Relaxed structures: R-3m NaLuS2(10-14) on Fm-3m SrS(100)

5 cells of NaLuS2(10-14) on 8 of SrS(100), with [3-2-1-1] along [011]; the film is strained by −1.4% and −3.7% in the plane and +1.5% along its normal. The learned potential PET-MAD placed the film on the substrate, for up to three pairs of terminations. DFT then relaxed up to 6 Å on each side of the interface, with the rest of the substrate held and the rest of the film rigid, and the same atoms of each slab alone.

The interface (35 Lu, 35 Na, 118 S and 48 Sr atoms), relaxed in r2SCAN+rVV10:
236
Lattice="8.5205 0 0 0 17.041 0 0 0 50.4" pbc="T T F"
S 0.004 0.003 7.563
S 4.264 0.003 7.563
Sr 2.134 2.133 7.609
Sr 6.394 2.133 7.609
S 0.004 4.264 7.563
S 4.264 4.264 7.563
Sr 2.134 6.393 7.609
Sr 6.394 6.393 7.609
S 0.004 8.524 7.563
S 4.264 8.524 7.563
Sr 2.134 10.653 7.609
Sr 6.394 10.653 7.609
S 0.004 12.784 7.563
S 4.264 12.784 7.563
Sr 2.134 14.913 7.609
Sr 6.394 14.913 7.609
Sr 0.005 0.004 10.551
Sr 4.265 0.004 10.551
S 2.133 2.134 10.566
S 6.393 2.134 10.566
Sr 0.005 4.264 10.551
Sr 4.265 4.264 10.551
S 2.133 6.395 10.566
S 6.393 6.395 10.566
Sr 0.005 8.524 10.551
Sr 4.265 8.524 10.551
S 2.133 10.655 10.566
S 6.393 10.655 10.566
Sr 0.005 12.785 10.551
Sr 4.265 12.785 10.551
S 2.133 14.915 10.566
S 6.393 14.915 10.566
S 0 0 13.573
S 4.26 0 13.573
Sr 2.13 2.13 13.573
Sr 6.39 2.13 13.573
S 0 4.26 13.573
S 4.26 4.26 13.573
Sr 2.13 6.39 13.573
Sr 6.39 6.39 13.573
S 0 8.521 13.573
S 4.26 8.521 13.573
Sr 2.13 10.651 13.573
Sr 6.39 10.651 13.573
S 0 12.781 13.573
S 4.26 12.781 13.573
Sr 2.13 14.911 13.573
Sr 6.39 14.911 13.573
Sr 0 0 16.585
Sr 4.26 0 16.585
S 2.13 2.13 16.585
S 6.39 2.13 16.585
Sr 0 4.26 16.585
Sr 4.26 4.26 16.585
S 2.13 6.39 16.585
S 6.39 6.39 16.585
Sr 0 8.521 16.585
Sr 4.26 8.521 16.585
S 2.13 10.651 16.585
S 6.39 10.651 16.585
Sr 0 12.781 16.585
Sr 4.26 12.781 16.585
S 2.13 14.911 16.585
S 6.39 14.911 16.585
Sr 6.407 2.124 19.55
S 0.035 0.003 19.605
Sr 2.142 2.126 19.627
S 4.248 4.242 19.585
S 0.028 4.256 19.622
Sr 2.128 6.398 19.603
Sr 6.392 6.395 19.586
S 4.261 8.511 19.567
S 8.519 8.523 19.57
Sr 2.139 10.644 19.576
Sr 6.379 10.646 19.597
S 0.007 12.795 19.587
S 4.24 12.803 19.621
Sr 2.123 14.92 19.62
Sr 6.382 14.915 19.593
S 4.235 17.035 19.597
S 6.481 2.12 22.407
Sr 4.318 4.203 22.534
S 6.324 6.404 22.535
S 2.178 10.644 22.501
Sr 8.494 12.799 22.52
S 6.362 14.878 22.526
Sr 8.487 0.078 22.609
Sr 8.488 4.35 22.621
S 2.108 6.39 22.595
Sr 4.242 8.476 22.557
Sr 0.039 8.582 22.564
S 6.401 10.625 22.556
Sr 4.221 12.725 22.633
Sr 4.348 16.972 22.602
S 1.994 14.992 22.806
S 2.275 2.099 22.888
Na 1.536 6.837 25.524
Lu 3.038 1.836 25.641
S 5.497 2.748 25.6
S 0.507 9.39 25.605
Lu 1.628 15.254 25.627
S 3.969 16.391 25.589
Na 3.151 10.253 25.746
S 2.305 12.77 25.678
S 0.607 0.736 25.841
Na 6.51 0.079 25.917
S 2.402 4.352 25.95
S 7.419 6.019 25.879
S 4.169 7.706 25.888
S 7.643 14.351 25.91
Na 4.961 13.78 26
Na 8.173 3.373 26.06
Lu 4.986 5.187 26.088
Lu 6.663 8.507 26.061
S 5.871 11.073 26.056
Lu 8.397 11.854 26.145
S 3.137 1.749 28.396
S 1.527 15.358 28.428
Lu 0.72 0.802 28.59
Na 5.759 2.526 28.587
Lu 2.366 4.244 28.623
S 4.874 5.162 28.63
S 6.583 8.55 28.622
Na 0.714 9.316 28.643
Na 2.458 12.803 28.611
Lu 7.584 14.495 28.63
Na 4.108 16.227 28.562
Na 7.542 5.949 28.688
Lu 4.064 7.69 28.665
Lu 5.787 11.088 28.679
S 8.338 11.926 28.668
S 8.418 3.328 28.783
S 1.63 6.777 28.772
S 3.317 10.194 28.764
S 5.077 13.621 28.778
S 6.745 16.982 28.754
S 0.725 0.828 31.328
S 2.429 4.236 31.328
S 4.133 7.644 31.328
S 5.837 11.053 31.328
S 7.541 14.461 31.328
Na 3.347 1.657 31.45
Na 5.051 5.065 31.45
Na 6.755 8.473 31.45
Na 8.459 11.881 31.45
Na 1.643 15.29 31.45
Lu 8.46 3.361 31.45
Lu 1.643 6.769 31.45
Lu 3.347 10.177 31.45
Lu 5.051 13.585 31.45
Lu 6.755 16.994 31.45
S 5.97 2.485 31.572
S 7.674 5.893 31.572
S 0.857 9.301 31.572
S 2.562 12.71 31.572
S 4.266 16.118 31.572
S 8.473 3.345 34.133
S 1.657 6.753 34.133
S 3.361 10.161 34.133
S 5.065 13.569 34.133
S 6.769 16.977 34.133
Na 0.87 0.765 34.254
Lu 5.983 2.469 34.255
Na 2.575 4.173 34.254
Lu 7.687 5.877 34.255
Na 4.279 7.581 34.254
Lu 0.87 9.286 34.255
Na 5.983 10.989 34.254
Lu 2.575 12.694 34.255
Na 7.687 14.398 34.254
Lu 4.279 16.102 34.255
S 3.493 1.593 34.377
S 5.197 5.001 34.377
S 6.901 8.41 34.377
S 0.085 11.818 34.377
S 1.789 15.226 34.377
S 5.996 2.453 36.938
S 7.7 5.861 36.938
S 0.884 9.269 36.938
S 2.588 12.677 36.938
S 4.292 16.085 36.938
Lu 3.506 1.577 37.06
Na 0.098 3.281 37.059
Lu 5.21 4.985 37.06
Na 1.802 6.689 37.059
Lu 6.914 8.394 37.06
Na 3.506 10.098 37.059
Lu 0.098 11.802 37.06
Na 5.21 13.506 37.059
Lu 1.802 15.21 37.06
Na 6.914 16.914 37.059
S 1.016 0.701 37.182
S 2.72 4.11 37.182
S 4.425 7.518 37.182
S 6.129 10.926 37.182
S 7.833 14.334 37.182
S 3.527 1.57 39.751
S 5.231 4.978 39.751
S 6.935 8.387 39.751
S 0.119 11.795 39.751
S 1.823 15.203 39.751
Lu 1.052 0.677 39.873
Na 6.128 2.399 39.897
S 0.237 3.215 39.906
Lu 2.756 4.085 39.873
Na 7.832 5.807 39.897
S 1.941 6.623 39.906
Lu 4.46 7.493 39.873
Na 1.016 9.215 39.897
S 3.645 10.032 39.906
Lu 6.164 10.901 39.873
Na 2.72 12.624 39.897
S 5.349 13.44 39.906
Lu 7.869 14.309 39.873
Na 4.424 16.032 39.897
S 7.053 16.848 39.906
Lu 0.159 3.254 42.487
Lu 1.863 6.662 42.487
Lu 3.567 10.07 42.487
Lu 5.271 13.478 42.487
Lu 6.975 16.886 42.487
S 0.981 0.712 42.553
S 2.686 4.12 42.553
S 4.39 7.528 42.553
S 6.094 10.937 42.553
S 7.798 14.345 42.553
Na 3.669 1.5 42.692
Na 5.373 4.908 42.692
Na 7.077 8.316 42.692
Na 0.261 11.724 42.692
Na 1.965 15.132 42.692
S 6.307 2.31 42.864
S 8.011 5.718 42.864
S 1.194 9.126 42.864
S 2.898 12.534 42.864
S 4.603 15.943 42.864

The strained slab of R-3m NaLuS2(10-14) alone (35 Lu, 35 Na and 70 S atoms), relaxed in r2SCAN+rVV10:
140
Lattice="8.5205 0 0 0 17.041 0 0 0 30.24" pbc="T T F"
S 5.648 2.637 6.518
S 7.352 6.045 6.518
S 0.535 9.453 6.518
S 2.239 12.861 6.518
S 3.943 16.27 6.519
Na 6.589 0.036 6.657
Na 8.293 3.445 6.657
Na 1.476 6.853 6.654
Na 3.18 10.26 6.652
Na 4.884 13.669 6.656
S 0.762 0.82 6.818
S 2.466 4.228 6.818
S 4.17 7.636 6.818
S 5.874 11.044 6.818
S 7.578 14.452 6.818
Lu 3.275 1.693 6.892
Lu 4.979 5.101 6.892
Lu 6.684 8.509 6.892
Lu 8.387 11.917 6.892
Lu 1.572 15.325 6.892
Lu 0.69 0.855 9.503
S 3.2 1.731 9.464
Na 5.839 2.542 9.462
Lu 2.393 4.264 9.503
S 4.904 5.139 9.464
Na 7.542 5.95 9.466
Lu 4.097 7.672 9.503
S 6.608 8.547 9.465
Na 0.726 9.359 9.466
Lu 5.801 11.08 9.503
S 8.312 11.955 9.464
Na 2.431 12.767 9.462
Lu 7.506 14.488 9.503
S 1.496 15.363 9.465
Na 4.135 16.176 9.466
S 8.45 3.366 9.629
S 1.633 6.775 9.629
S 3.337 10.183 9.629
S 5.041 13.591 9.629
S 6.746 16.999 9.629
S 0.723 0.833 12.194
S 2.427 4.241 12.194
S 4.131 7.649 12.194
S 5.835 11.057 12.194
S 7.539 14.465 12.194
Na 3.345 1.661 12.315
Lu 8.457 3.365 12.316
Na 5.049 5.069 12.315
Lu 1.641 6.773 12.316
Na 6.753 8.477 12.315
Lu 3.345 10.182 12.316
Na 8.457 11.886 12.315
Lu 5.049 13.59 12.316
Na 1.641 15.294 12.315
Lu 6.753 16.998 12.316
S 5.968 2.489 12.437
S 7.672 5.898 12.437
S 0.855 9.306 12.437
S 2.559 12.714 12.437
S 4.264 16.122 12.437
S 8.471 3.349 14.998
S 1.655 6.757 14.998
S 3.359 10.165 14.998
S 5.063 13.573 14.998
S 6.767 16.982 14.998
Na 0.868 0.769 15.12
Lu 5.981 2.473 15.12
Na 2.572 4.178 15.12
Lu 7.685 5.882 15.12
Na 4.277 7.586 15.12
Lu 0.869 9.29 15.12
Na 5.981 10.994 15.12
Lu 2.573 12.698 15.12
Na 7.685 14.402 15.12
Lu 4.277 16.106 15.12
S 3.491 1.597 15.242
S 5.195 5.006 15.242
S 6.899 8.414 15.242
S 0.083 11.822 15.242
S 1.787 15.23 15.242
S 5.994 2.457 17.803
S 7.698 5.865 17.803
S 0.882 9.273 17.803
S 2.586 12.682 17.803
S 4.29 16.09 17.803
Lu 3.504 1.582 17.925
Na 0.096 3.286 17.924
Lu 5.208 4.99 17.925
Na 1.8 6.694 17.924
Lu 6.912 8.398 17.925
Na 3.504 10.102 17.924
Lu 0.096 11.806 17.925
Na 5.208 13.51 17.924
Lu 1.8 15.214 17.925
Na 6.912 16.919 17.924
S 1.014 0.706 18.047
S 2.718 4.114 18.047
S 4.423 7.522 18.047
S 6.127 10.93 18.047
S 7.831 14.339 18.047
S 3.525 1.575 20.616
S 5.229 4.983 20.616
S 6.933 8.391 20.616
S 0.117 11.799 20.616
S 1.821 15.207 20.616
Lu 1.05 0.681 20.738
Lu 2.754 4.089 20.738
Lu 4.458 7.497 20.738
Lu 6.162 10.906 20.738
Lu 7.867 14.314 20.738
Na 6.126 2.403 20.762
S 0.235 3.22 20.771
Na 7.83 5.812 20.762
S 1.939 6.628 20.771
Na 1.014 9.22 20.762
S 3.643 10.036 20.771
Na 2.718 12.628 20.762
S 5.347 13.444 20.771
Na 4.422 16.036 20.762
S 7.051 16.852 20.771
S 0.979 0.716 23.418
Lu 0.157 3.258 23.352
S 2.683 4.125 23.418
Lu 1.861 6.666 23.352
S 4.388 7.533 23.418
Lu 3.565 10.074 23.352
S 6.092 10.941 23.418
Lu 5.269 13.483 23.352
S 7.796 14.349 23.418
Lu 6.973 16.891 23.352
Na 3.667 1.504 23.557
Na 5.371 4.912 23.557
Na 7.075 8.32 23.557
Na 0.259 11.728 23.557
Na 1.963 15.137 23.557
S 6.305 2.314 23.729
S 8.009 5.722 23.729
S 1.192 9.131 23.729
S 2.897 12.539 23.729
S 4.601 15.947 23.729
